Relaxed crystal structures

RbAg3O2 (Cmme), relaxed in r2SCAN:
{"group": "Cmme", "cell": {"a": 6.441, "b": 13.872, "c": 6.343}, "sites": [["Rb", "4a", 0.25, 0, 0], ["Ag", "4g", 0, 0.25, 0.2785], ["Ag", "8k", 0.25, 0.1046, 0.5], ["O", "8m", 0, 0.1008, 0.2859]]}

KAg3O2 (Cmme), relaxed in r2SCAN:
{"group": "Cmme", "cell": {"a": 6.181, "b": 13.844, "c": 6.115}, "sites": [["K", "4a", 0.25, 0, 0], ["Ag", "4g", 0, 0.25, 0.2518], ["Ag", "8k", 0.25, 0.1053, 0.5], ["O", "8m", 0, 0.1005, 0.2659]]}

RbAg3O2 (Cccm), relaxed in r2SCAN:
{"group": "Cccm", "cell": {"a": 6.343, "b": 13.674, "c": 6.451}, "sites": [["Rb", "4a", 0, 0, 0.25], ["Ag", "4e", 0.25, 0.25, 0], ["Ag", "8h", 0, 0.393, 0.25], ["O", "8l", 0.2895, 0.1005, 0]]}

RbAg3O2 (I-4m2), relaxed in r2SCAN:
{"group": "I-4m2", "cell": {"a": 4.161, "c": 15.763}, "sites": [["Ag", "2a", 0, 0, 0], ["Ag", "4f", 0, 0.5, 0.1218], ["Rb", "2d", 0, 0.5, 0.75], ["O", "4e", 0, 0, 0.1321]]}

K2Ag4O3 (Imma), relaxed in r2SCAN:
{"group": "Imma", "cell": {"a": 6.137, "b": 20.533, "c": 5.962}, "sites": [["K", "8g", 0.25, 0.1672, 0.25], ["Ag", "4a", 0, 0, 0], ["Ag", "4d", 0.25, 0.25, 0.75], ["Ag", "8g", 0.25, 0.6003, 0.25], ["O", "4e", 0, 0.25, 0.5072], ["O", "8h", 0, 0.1009, 0.9865]]}

AgLaO2 (R-3m), relaxed in PBEsol:
{"group": "R-3m", "cell": {"a": 3.799, "c": 18.183}, "sites": [["Ag", "3a", 0, 0, 0], ["La", "3b", 0, 0, 0.5], ["O", "6c", 0, 0, 0.1108]]}

AgGdO2 (R-3m), relaxed in r2SCAN:
{"group": "R-3m", "cell": {"a": 3.58, "c": 18.618}, "sites": [["Ag", "3a", 0, 0, 0], ["Gd", "3b", 0, 0, 0.5], ["O", "6c", 0, 0, 0.1103]]}

AgCmO2 (R-3m), relaxed in r2SCAN:
{"group": "R-3m", "cell": {"a": 3.666, "c": 18.677}, "sites": [["Ag", "3a", 0, 0, 0], ["Cm", "3b", 0, 0, 0.5], ["O", "6c", 0, 0, 0.1098]]}
